Relaxed structures from a DFT study of interstitial H at the coherent twin boundary on (111) in GaSb (F-43m)

They can include metastable forms and reference structures, such as a clean host or a free molecule. Learned potentials proposed many of the starting structures, and made any amorphous part.

A guest at one site (Ga120HSb120, charge +1), relaxed in r2SCAN:
241
Lattice="13.009 -7.5107 0 0 15.0215 0 0 0 35.4334" pbc="T T T"
Sb 10.844 -3.781 2.635
Sb 4.344 -0.015 2.624
Sb 8.674 -0.021 2.631
Sb 2.167 3.73 2.635
Sb 6.503 3.736 2.635
Sb 10.837 3.736 2.627
Sb 0.001 7.476 2.616
Sb 4.337 7.49 2.631
Sb 8.667 7.496 2.624
Sb 2.173 11.247 2.627
Sb 6.508 11.247 2.635
Sb 0.001 15.001 2.633
Ga 6.506 -1.27 3.513
Ga 10.841 -1.276 3.506
Ga 0.002 2.478 3.527
Ga 4.336 2.483 3.519
Ga 8.672 2.483 3.508
Ga 2.171 6.234 3.506
Ga 6.506 6.241 3.513
Ga 10.832 6.244 3.498
Ga 0.002 9.982 3.47
Ga 4.34 9.993 3.509
Ga 8.676 9.994 3.519
Ga 2.179 13.754 3.498
Sb 0.001 9.923 6.128
Sb 6.508 -1.274 6.169
Sb 10.838 -1.297 6.164
Sb 0.001 2.47 6.188
Sb 4.331 2.468 6.178
Sb 8.665 2.483 6.166
Sb 2.173 6.214 6.164
Sb 6.502 6.236 6.17
Sb 10.831 6.231 6.153
Sb 4.345 9.993 6.167
Sb 8.679 9.979 6.177
Sb 2.179 13.741 6.154
Ga 0.001 12.423 6.905
Ga 10.828 1.208 7.02
Ga 2.183 8.719 7.02
Ga 8.669 -2.535 7.058
Ga 2.166 1.216 7.087
Ga 6.504 1.228 7.064
Ga 0.001 4.978 7.061
Ga 4.343 4.975 7.058
Ga 8.669 4.986 7.055
Ga 6.508 8.739 7.064
Ga 10.846 8.728 7.086
Ga 4.343 12.496 7.055
H 0.004 14.504 8.8
Sb 0 12.957 9.55
Sb 4.369 -2.509 9.731
Sb 8.662 -2.471 9.731
Sb 10.787 1.245 9.702
Sb 6.498 1.265 9.738
Sb 0 4.989 9.735
Sb 4.348 5.038 9.731
Sb 8.642 5.003 9.731
Sb 2.226 8.752 9.702
Sb 6.515 8.776 9.738
Sb 10.793 -6.225 9.766
Sb 2.22 1.286 9.767
Ga 8.653 -4.954 10.646
Ga 10.848 -1.276 10.642
Ga 6.508 -1.227 10.644
Ga 0.001 2.479 10.642
Ga 4.36 2.555 10.646
Ga 2.162 6.231 10.643
Ga 6.501 6.284 10.643
Ga 2.28 -1.206 10.685
Ga 8.644 2.519 10.655
Ga 10.73 6.305 10.684
Ga 4.368 10.029 10.655
Ga 0.003 9.598 10.764
Sb 8.669 -4.992 13.292
Sb 2.181 -1.241 13.316
Sb 6.504 -1.246 13.292
Sb 10.838 -1.246 13.289
Sb 0.001 2.511 13.289
Sb 4.343 2.518 13.293
Sb 8.661 2.502 13.297
Sb 2.174 6.264 13.289
Sb 6.507 6.265 13.291
Sb 10.832 6.27 13.316
Sb 4.351 10.012 13.297
Sb 0.002 10.051 13.335
Ga 10.842 -3.754 14.18
Ga 6.51 -3.744 14.189
Ga 0.001 0.012 14.181
Ga 4.35 0.017 14.189
Ga 8.669 -0.001 14.184
Ga 2.169 3.756 14.18
Ga 6.501 3.767 14.189
Ga 10.804 3.77 14.19
Ga 0.001 7.494 14.183
Ga 4.342 7.51 14.184
Ga 8.661 7.528 14.188
Ga 2.208 11.28 14.19
Sb 6.504 -3.749 16.837
Sb 10.842 -3.749 16.83
Sb 0.001 0.006 16.831
Sb 4.341 0.01 16.837
Sb 8.673 0.002 16.833
Sb 2.17 3.761 16.83
Sb 6.508 3.762 16.837
Sb 10.842 3.759 16.838
Sb 0.001 7.52 16.835
Sb 4.339 7.513 16.833
Sb 8.671 7.521 16.836
Sb 2.17 11.27 16.838
Ga 10.842 -6.253 17.717
Ga 4.339 -2.495 17.719
Ga 8.674 -2.501 17.719
Ga 2.169 1.257 17.717
Ga 6.508 1.258 17.721
Ga 10.837 1.255 17.719
Ga 0.001 5.009 17.713
Ga 4.337 5.01 17.719
Ga 8.672 5.016 17.719
Ga 2.173 8.765 17.719
Ga 6.503 8.768 17.721
Ga 0.001 12.525 17.717
Sb 10.842 -6.257 20.367
Sb 4.337 -2.501 20.369
Sb 8.674 -2.503 20.369
Sb 2.169 1.254 20.367
Sb 6.507 1.253 20.37
Sb 10.842 1.253 20.369
Sb 0.001 5.011 20.365
Sb 4.338 5.008 20.369
Sb 8.675 5.01 20.369
Sb 2.169 8.763 20.369
Sb 6.504 8.764 20.37
Sb 0.001 12.519 20.368
Ga 0.001 2.506 21.249
Ga 8.673 -5.007 21.251
Ga 2.168 -1.25 21.251
Ga 6.505 -1.251 21.251
Ga 10.841 -1.252 21.251
Ga 4.337 2.504 21.251
Ga 8.674 2.505 21.252
Ga 2.169 6.259 21.251
Ga 6.505 6.259 21.251
Ga 10.842 6.261 21.251
Ga 0.001 10.015 21.25
Ga 4.336 10.016 21.252
Sb 6.506 -1.255 23.901
Sb 10.842 -1.255 23.901
Sb 0.001 2.502 23.899
Sb 4.337 2.5 23.901
Sb 8.674 2.501 23.901
Sb 2.169 6.256 23.901
Sb 6.506 6.256 23.901
Sb 10.842 6.256 23.9
Sb 0.001 10.011 23.9
Sb 4.337 10.012 23.901
Sb 8.674 10.011 23.901
Sb 2.169 13.767 23.9
Ga 10.841 -3.759 24.786
Ga 4.337 -0.004 24.787
Ga 8.673 -0.004 24.786
Ga 2.169 3.752 24.786
Ga 6.505 3.752 24.787
Ga 10.842 3.752 24.787
Ga 0 7.507 24.787
Ga 4.337 7.507 24.786
Ga 8.673 7.507 24.787
Ga 2.168 11.263 24.787
Ga 6.505 11.262 24.787
Ga 0 15.018 24.786
Sb 10.842 -3.763 27.456
Sb 4.338 -0.007 27.457
Sb 8.674 -0.007 27.456
Sb 2.17 3.748 27.456
Sb 6.506 3.748 27.457
Sb 10.843 3.748 27.456
Sb 0.002 7.504 27.457
Sb 4.338 7.504 27.456
Sb 8.674 7.503 27.457
Sb 2.169 11.259 27.456
Sb 6.506 11.259 27.457
Sb 0.001 15.014 27.456
Ga 6.507 -1.259 28.342
Ga 10.843 -1.259 28.341
Ga 0.002 2.496 28.34
Ga 4.338 2.496 28.341
Ga 8.675 2.497 28.34
Ga 2.17 6.251 28.341
Ga 6.506 6.252 28.342
Ga 10.843 6.252 28.341
Ga 0.002 10.007 28.341
Ga 4.338 10.007 28.34
Ga 8.675 10.007 28.341
Ga 2.17 13.762 28.341
Sb 6.506 -1.264 30.993
Sb 10.842 -1.264 30.992
Sb 0.001 2.49 30.99
Sb 4.337 2.492 30.993
Sb 8.674 2.492 30.991
Sb 2.169 6.246 30.992
Sb 6.504 6.247 30.993
Sb 10.841 6.247 30.993
Sb 0.001 10.003 30.993
Sb 4.337 10.003 30.991
Sb 8.673 10.002 30.993
Sb 2.169 13.758 30.993
Ga 8.675 -2.516 31.874
Ga 2.169 1.24 31.871
Ga 6.507 1.241 31.87
Ga 10.842 1.239 31.87
Ga 0.001 4.992 31.869
Ga 4.337 4.995 31.874
Ga 8.673 4.995 31.871
Ga 2.17 8.75 31.87
Ga 6.505 8.751 31.87
Ga 10.842 8.75 31.871
Ga 0.001 12.506 31.872
Ga 4.339 12.506 31.872
Sb 8.675 -2.521 34.53
Sb 2.169 1.235 34.527
Sb 6.508 1.237 34.526
Sb 10.841 1.235 34.525
Sb 0.001 4.984 34.524
Sb 4.336 4.99 34.53
Sb 8.671 4.991 34.527
Sb 2.169 8.745 34.525
Sb 6.503 8.748 34.526
Sb 10.842 8.746 34.527
Sb 0.001 12.503 34.528
Sb 4.339 12.502 34.528
Ga 10.843 -3.774 35.41
Ga 4.34 -0.015 35.402
Ga 8.675 -0.017 35.407
Ga 2.169 3.736 35.41
Ga 6.504 3.739 35.41
Ga 10.841 3.739 35.403
Ga 0.001 7.488 35.395
Ga 4.337 7.494 35.407
Ga 8.671 7.496 35.402
Ga 2.171 11.25 35.403
Ga 6.507 11.25 35.41
Ga 0.001 15.006 35.409

A guest at one site (Ga120HSb120, charge +1), relaxed in r2SCAN:
241
Lattice="13.009 -7.5107 0 0 15.0215 0 0 0 35.4334" pbc="T T T"
Sb 6.506 -3.751 2.635
Sb 10.841 -3.752 2.636
Sb 0 0.004 2.636
Sb 4.337 0.004 2.636
Sb 8.673 0.004 2.636
Sb 2.168 3.759 2.636
Sb 6.505 3.759 2.636
Sb 10.84 3.76 2.634
Sb 0 7.514 2.636
Sb 4.337 7.514 2.636
Sb 8.673 7.515 2.636
Sb 2.168 11.27 2.636
Ga 8.674 -5.003 3.515
Ga 2.169 -1.248 3.515
Ga 6.506 -1.248 3.515
Ga 10.841 -1.248 3.515
Ga 0.001 2.508 3.515
Ga 4.337 2.508 3.515
Ga 8.673 2.508 3.515
Ga 2.169 6.263 3.516
Ga 6.505 6.263 3.515
Ga 10.841 6.263 3.515
Ga 0 10.019 3.513
Ga 4.338 10.019 3.513
Sb 8.672 -5.002 6.17
Sb 2.168 -1.246 6.17
Sb 6.505 -1.246 6.17
Sb 10.84 -1.247 6.17
Sb 0 2.509 6.17
Sb 4.336 2.509 6.17
Sb 8.673 2.509 6.17
Sb 13.006 2.51 6.167
Sb 2.168 6.265 6.171
Sb 6.505 6.264 6.17
Sb 10.84 6.264 6.169
Sb 4.339 10.021 6.167
Ga 2.169 8.773 7.044
Ga 10.841 -6.253 7.052
Ga 4.338 -2.497 7.052
Ga 8.673 -2.498 7.055
Ga 2.169 1.258 7.053
Ga 6.505 1.258 7.053
Ga 10.841 1.257 7.054
Ga -0.001 5.013 7.053
Ga 4.338 5.013 7.054
Ga 8.673 5.013 7.054
Ga 6.505 8.768 7.054
Ga 0 12.524 7.052
Sb 10.838 -6.253 9.727
Sb 4.338 -2.497 9.727
Sb 8.671 -2.497 9.73
Sb 13.006 -2.497 9.729
Sb 2.167 1.256 9.729
Sb 6.506 1.258 9.728
Sb 10.84 1.258 9.729
Sb 4.338 5.013 9.729
Sb 8.673 5.013 9.729
Sb 13.006 5.014 9.727
Sb 2.168 8.782 9.717
Sb 6.504 8.769 9.729
Ga 8.671 -5.001 10.613
Ga 13.007 -5.004 10.608
Ga 2.167 -1.249 10.606
Ga 6.503 -1.245 10.613
Ga 10.838 -1.245 10.613
Ga 4.336 2.507 10.608
Ga 8.672 2.51 10.614
Ga 13.006 2.511 10.612
Ga 2.167 6.279 10.584
Ga 6.505 6.266 10.613
Ga 10.839 6.266 10.613
Ga 4.337 10.022 10.612
Sb 2.168 6.307 13.237
Sb 8.67 -5 13.268
Sb 12.993 -5.005 13.267
Sb 6.507 -1.244 13.269
Sb 10.836 -1.241 13.268
Sb 4.353 2.505 13.267
Sb 8.675 2.511 13.269
Sb 13.007 2.515 13.267
Sb 6.51 6.269 13.268
Sb 10.838 6.267 13.269
Sb 4.339 10.026 13.268
Sb 2.168 13.761 13.262
Ga 2.168 3.784 14.033
Ga 0.009 -0.004 14.135
Ga 4.326 -0.004 14.136
Ga 4.347 7.525 14.149
Ga 6.505 -3.747 14.155
Ga 10.831 -3.741 14.151
Ga 8.67 0.011 14.158
Ga 12.998 0.014 14.15
Ga 6.513 3.77 14.151
Ga 10.84 3.764 14.154
Ga 8.675 7.521 14.158
Ga 2.168 11.262 14.158
Sb 2.171 4.152 16.677
Sb 6.524 -3.759 16.811
Sb 10.829 -3.758 16.808
Sb 4.398 -0.053 16.799
Sb 8.671 0 16.814
Sb 12.992 0.049 16.809
Sb 6.518 3.752 16.808
Sb 10.823 3.751 16.811
Sb 8.675 7.511 16.814
Sb 12.946 7.457 16.799
Sb 4.354 7.559 16.809
Sb 2.169 11.264 16.814
H 2.168 2.484 17.265
Ga 8.671 -2.496 17.716
Ga 12.917 -2.428 17.738
Ga 6.52 1.26 17.73
Ga 10.816 1.266 17.717
Ga 8.674 5.013 17.716
Ga 12.993 4.96 17.72
Ga 4.432 5.084 17.741
Ga 2.169 8.77 17.717
Ga 6.528 8.777 17.717
Ga 10.824 8.77 17.729
Ga 4.353 12.472 17.718
Ga 2.167 0.803 17.868
Sb 8.674 -2.51 20.367
Sb 2.169 1.227 20.449
Sb 6.518 1.24 20.374
Sb 10.841 1.246 20.368
Sb 0.003 5.007 20.379
Sb 4.336 5.007 20.381
Sb 8.673 5.001 20.366
Sb 13.005 4.995 20.371
Sb 2.169 8.764 20.367
Sb 6.505 8.756 20.367
Sb 10.829 8.751 20.374
Sb 4.342 12.506 20.37
Ga 12.982 -5.01 21.259
Ga 6.507 -1.264 21.26
Ga 10.834 -1.255 21.26
Ga 4.364 2.5 21.258
Ga 8.68 2.501 21.261
Ga 13.007 2.493 21.26
Ga 10.838 6.247 21.26
Ga 2.168 6.267 21.26
Ga 6.512 6.256 21.261
Ga 4.339 10.005 21.26
Ga 8.665 10.011 21.261
Ga 2.168 13.723 21.289
Sb 6.507 -1.258 23.908
Sb 10.842 -1.256 23.908
Sb 0 2.5 23.908
Sb 4.338 2.5 23.907
Sb 8.675 2.499 23.908
Sb 2.169 6.257 23.908
Sb 6.507 6.254 23.908
Sb 10.841 6.253 23.907
Sb 0 10.008 23.908
Sb 4.339 10.008 23.908
Sb 8.673 10.01 23.908
Sb 2.17 13.753 23.929
Ga 10.839 -3.759 24.797
Ga 4.34 -0.006 24.796
Ga 8.673 -0.004 24.797
Ga 2.168 3.753 24.794
Ga 6.508 3.751 24.797
Ga 10.842 3.75 24.798
Ga -0.001 7.506 24.797
Ga 4.339 7.506 24.797
Ga 8.674 7.507 24.797
Ga 13.007 7.505 24.796
Ga 2.169 11.248 24.807
Ga 6.504 11.261 24.798
Sb 6.506 -3.758 27.466
Sb 10.842 -3.758 27.464
Sb 0.001 -0.002 27.464
Sb 4.339 -0.002 27.464
Sb 8.674 -0.003 27.464
Sb 2.17 3.753 27.462
Sb 6.506 3.753 27.464
Sb 10.843 3.753 27.465
Sb 0.001 7.508 27.465
Sb 4.338 7.508 27.465
Sb 8.674 7.508 27.464
Sb 2.17 11.26 27.472
Ga 2.171 -1.254 28.35
Ga 8.675 -5.009 28.351
Ga 6.507 -1.253 28.352
Ga 10.843 -1.254 28.351
Ga 0.003 2.502 28.351
Ga 4.339 2.502 28.351
Ga 8.675 2.501 28.351
Ga 2.171 6.257 28.351
Ga 6.507 6.257 28.351
Ga 10.843 6.257 28.351
Ga 0.001 10.011 28.354
Ga 4.34 10.011 28.354
Sb 8.674 -5.008 31
Sb 2.169 -1.252 30.999
Sb 6.505 -1.252 31
Sb 10.842 -1.253 31
Sb 0.001 2.503 30.999
Sb 4.337 2.503 31
Sb 8.673 2.503 31
Sb 2.169 6.258 31
Sb 6.505 6.258 31
Sb 10.842 6.258 31
Sb 0 10.013 31.002
Sb 4.338 10.013 31.002
Ga 10.842 -6.259 31.881
Ga 4.338 -2.504 31.881
Ga 8.674 -2.504 31.881
Ga 2.17 1.252 31.881
Ga 6.506 1.252 31.881
Ga 10.841 1.251 31.882
Ga 0.001 5.007 31.881
Ga 4.338 5.007 31.881
Ga 8.674 5.007 31.881
Ga 2.169 8.762 31.882
Ga 6.507 8.762 31.882
Ga 0.001 12.518 31.881
Sb 10.842 -6.257 34.534
Sb 4.337 -2.502 34.534
Sb 8.674 -2.502 34.534
Sb 2.169 1.253 34.534
Sb 6.505 1.253 34.534
Sb 10.841 1.253 34.535
Sb 0.001 5.009 34.534
Sb 4.337 5.009 34.534
Sb 8.673 5.009 34.533
Sb 2.169 8.764 34.535
Sb 6.505 8.764 34.535
Sb 0.001 12.52 34.534
Ga 6.506 -3.753 35.414
Ga 10.842 -3.753 35.415
Ga 0.001 0.002 35.415
Ga 4.337 0.002 35.415
Ga 8.674 0.002 35.415
Ga 2.169 3.757 35.415
Ga 6.506 3.757 35.415
Ga 10.842 3.758 35.414
Ga 0.001 7.512 35.415
Ga 4.337 7.512 35.415
Ga 8.674 7.513 35.415
Ga 2.169 11.268 35.415

A guest at one site (Ga120HSb120, charge +1), relaxed in r2SCAN:
241
Lattice="13.009 -7.5107 0 0 15.0215 0 0 0 35.4334" pbc="T T T"
Sb 6.512 -3.753 2.639
Sb 10.848 -3.755 2.641
Sb 0.007 0.001 2.642
Sb 4.343 0.001 2.642
Sb 8.68 0.003 2.639
Sb 2.175 3.756 2.642
Sb 6.512 3.757 2.642
Sb 10.848 3.756 2.638
Sb 0.008 7.512 2.639
Sb 4.345 7.511 2.639
Sb 8.679 7.512 2.638
Sb 2.175 11.268 2.641
Ga 8.677 -5.008 3.525
Ga 2.173 -1.252 3.529
Ga 6.511 -1.251 3.524
Ga 10.845 -1.251 3.523
Ga 0.005 2.503 3.529
Ga 4.342 2.504 3.527
Ga 8.679 2.505 3.528
Ga 2.175 6.26 3.524
Ga 6.511 6.259 3.528
Ga 10.844 6.258 3.523
Ga 0.004 10.014 3.525
Ga 4.342 10.014 3.523
Sb 8.681 -5.007 6.175
Sb 2.176 -1.251 6.18
Sb 6.518 -1.248 6.173
Sb 10.85 -1.247 6.172
Sb 0.007 2.506 6.18
Sb 4.344 2.505 6.177
Sb 8.682 2.508 6.179
Sb 2.181 6.265 6.173
Sb 6.516 6.26 6.179
Sb 10.847 6.26 6.17
Sb 0.007 10.017 6.175
Sb 4.347 10.016 6.172
Ga 4.348 -2.504 7.061
Ga 8.682 -2.506 7.064
Ga 2.174 1.252 7.071
Ga 6.511 1.253 7.069
Ga 10.845 1.252 7.07
Ga 0.008 5.013 7.061
Ga 4.343 5.007 7.069
Ga 8.681 5.009 7.08
Ga 2.174 8.767 7.064
Ga 6.51 8.762 7.071
Ga 10.844 8.758 7.069
Ga 0 12.518 7.069
Sb 4.36 -2.499 9.726
Sb 8.693 -2.503 9.731
Sb 2.184 1.259 9.738
Sb 6.519 1.257 9.736
Sb 10.856 1.262 9.738
Sb 0.018 5.022 9.726
Sb 4.35 5.013 9.735
Sb 8.696 5.018 9.747
Sb 12.992 5.019 9.733
Sb 10.845 8.738 9.733
Sb 2.181 8.776 9.731
Sb 6.523 8.767 9.738
Ga 8.7 -5.002 10.632
Ga 6.534 -1.246 10.627
Ga 10.86 -1.242 10.625
Ga 0 2.511 10.588
Ga 4.359 2.514 10.639
Ga 8.688 2.516 10.631
Ga 2.19 6.278 10.627
Ga 6.525 6.263 10.631
Ga 0.02 10.032 10.632
Ga 4.357 10.022 10.625
Ga 2.177 13.762 10.588
Ga 10.847 6.26 10.737
Sb 12.979 -4.916 13.221
Sb 2.234 13.695 13.22
Sb 6.565 -1.244 13.272
Sb 10.862 -1.244 13.275
Sb 4.322 2.493 13.281
Sb 8.684 2.527 13.277
Sb 12.98 2.511 13.28
Sb 2.207 6.304 13.272
Sb 6.532 6.255 13.277
Sb 4.355 10.026 13.275
Sb 8.667 9.983 13.281
Sb 11.052 6.379 13.358
Ga 4.371 -0.034 14.137
Ga 2.158 3.799 14.138
Ga 10.838 3.864 14.12
Ga 8.768 7.451 14.121
Ga 6.529 -3.743 14.155
Ga 10.81 -3.743 14.16
Ga 8.718 0.027 14.158
Ga 6.502 3.752 14.153
Ga 0.025 7.522 14.155
Ga 4.384 7.533 14.158
Ga 2.165 11.231 14.16
Ga 0.833 0.479 14.498
H 2.148 1.238 15.034
Sb 10.844 -3.757 16.815
Sb 4.317 -0.002 16.804
Sb 8.667 -0.004 16.812
Sb 13.005 -0.001 16.811
Sb 2.158 3.739 16.804
Sb 10.827 3.743 16.787
Sb 6.498 3.75 16.811
Sb 4.332 7.506 16.812
Sb 8.656 7.503 16.788
Sb 2.169 11.267 16.815
Sb 6.503 11.261 16.81
Sb 12.972 7.488 16.917
Ga 4.343 -2.495 17.698
Ga 8.674 -2.509 17.695
Ga 2.149 1.24 17.743
Ga 6.491 1.244 17.692
Ga 10.836 1.252 17.693
Ga 0.012 5.007 17.698
Ga 4.325 4.998 17.692
Ga 8.675 5.007 17.693
Ga 12.992 4.97 17.711
Ga 2.166 8.764 17.695
Ga 6.503 8.756 17.693
Ga 10.801 8.764 17.711
Sb 8.666 5.003 20.349
Sb 8.667 -2.506 20.352
Sb 13.003 -2.509 20.354
Sb 6.499 1.249 20.351
Sb 10.839 1.249 20.351
Sb 2.184 1.26 20.394
Sb 4.332 5.003 20.351
Sb 13.005 4.996 20.364
Sb 2.164 8.757 20.352
Sb 6.502 8.761 20.351
Sb 10.831 8.763 20.364
Sb 4.329 12.514 20.354
Ga 2.166 -1.251 21.247
Ga 6.5 -1.253 21.238
Ga 10.838 -1.254 21.238
Ga 0.001 2.5 21.247
Ga 8.672 2.501 21.236
Ga 2.166 6.254 21.238
Ga 6.502 6.258 21.236
Ga 10.837 6.255 21.238
Ga 0 10.007 21.248
Ga 4.334 10.011 21.238
Ga 8.668 10.016 21.248
Ga 4.348 2.51 21.264
Sb 13 -5.01 23.898
Sb 6.498 -1.256 23.892
Sb 10.834 -1.256 23.892
Sb 4.339 2.504 23.91
Sb 8.667 2.499 23.891
Sb 13.004 2.495 23.898
Sb 2.162 6.254 23.892
Sb 6.499 6.255 23.891
Sb 10.834 6.254 23.892
Sb 4.33 10.009 23.892
Sb 8.663 10.013 23.899
Sb 2.162 13.761 23.898
Ga 10.836 -3.756 24.79
Ga 4.334 -0.003 24.788
Ga 8.669 -0.002 24.785
Ga 13.006 -0.006 24.788
Ga 2.166 3.753 24.788
Ga 6.51 3.758 24.795
Ga 10.839 3.752 24.785
Ga 4.334 7.507 24.785
Ga 8.67 7.509 24.785
Ga 13.006 7.508 24.786
Ga 2.166 11.261 24.79
Ga 6.498 11.265 24.788
Sb 10.834 -3.759 27.458
Sb 4.33 -0.005 27.457
Sb 8.666 -0.004 27.456
Sb 13.003 -0.006 27.457
Sb 2.162 3.751 27.457
Sb 6.502 3.753 27.462
Sb 10.835 3.75 27.455
Sb 4.33 7.506 27.456
Sb 8.667 7.506 27.455
Sb 13.003 7.506 27.456
Sb 2.162 11.26 27.458
Sb 6.497 11.262 27.457
Ga 12.999 -5.014 28.349
Ga 6.495 -1.258 28.35
Ga 10.83 -1.258 28.35
Ga 4.327 2.497 28.348
Ga 12.999 2.496 28.349
Ga 10.831 6.252 28.348
Ga 4.326 10.006 28.35
Ga 8.662 10.008 28.349
Ga 2.158 13.762 28.349
Ga 8.665 2.496 28.351
Ga 2.159 6.252 28.35
Ga 6.495 6.254 28.351
Sb 6.504 -1.254 30.998
Sb 10.84 -1.254 30.998
Sb 0 2.501 30.997
Sb 4.336 2.502 30.997
Sb 8.673 2.501 30.999
Sb 2.168 6.257 30.999
Sb 6.504 6.258 30.999
Sb 10.84 6.257 30.997
Sb 0 10.012 30.997
Sb 4.336 10.012 30.998
Sb 8.672 10.012 30.997
Sb 2.168 13.768 30.997
Ga 8.67 -2.507 31.885
Ga 13.006 -2.507 31.884
Ga 2.166 1.248 31.884
Ga 6.501 1.249 31.885
Ga 10.839 1.248 31.885
Ga 4.334 5.003 31.885
Ga 8.67 5.004 31.884
Ga 13.006 5.004 31.884
Ga 2.165 8.759 31.885
Ga 6.502 8.76 31.885
Ga 10.838 8.759 31.884
Ga 4.333 12.515 31.884
Sb 10.844 -6.26 34.536
Sb 4.339 -2.504 34.536
Sb 8.676 -2.504 34.536
Sb 2.171 1.251 34.536
Sb 6.507 1.251 34.536
Sb 10.845 1.251 34.535
Sb 0.003 5.006 34.536
Sb 4.34 5.006 34.536
Sb 8.676 5.006 34.535
Sb 2.172 8.762 34.536
Sb 6.508 8.763 34.536
Sb 0.003 12.518 34.536
Ga 6.506 -3.756 35.421
Ga 10.842 -3.758 35.423
Ga 0.002 -0.001 35.423
Ga 4.337 -0.002 35.423
Ga 8.674 -0.001 35.421
Ga 2.169 3.753 35.423
Ga 6.506 3.754 35.423
Ga 10.842 3.753 35.42
Ga 0.002 7.509 35.421
Ga 4.338 7.509 35.421
Ga 8.674 7.509 35.42
Ga 2.169 11.265 35.422
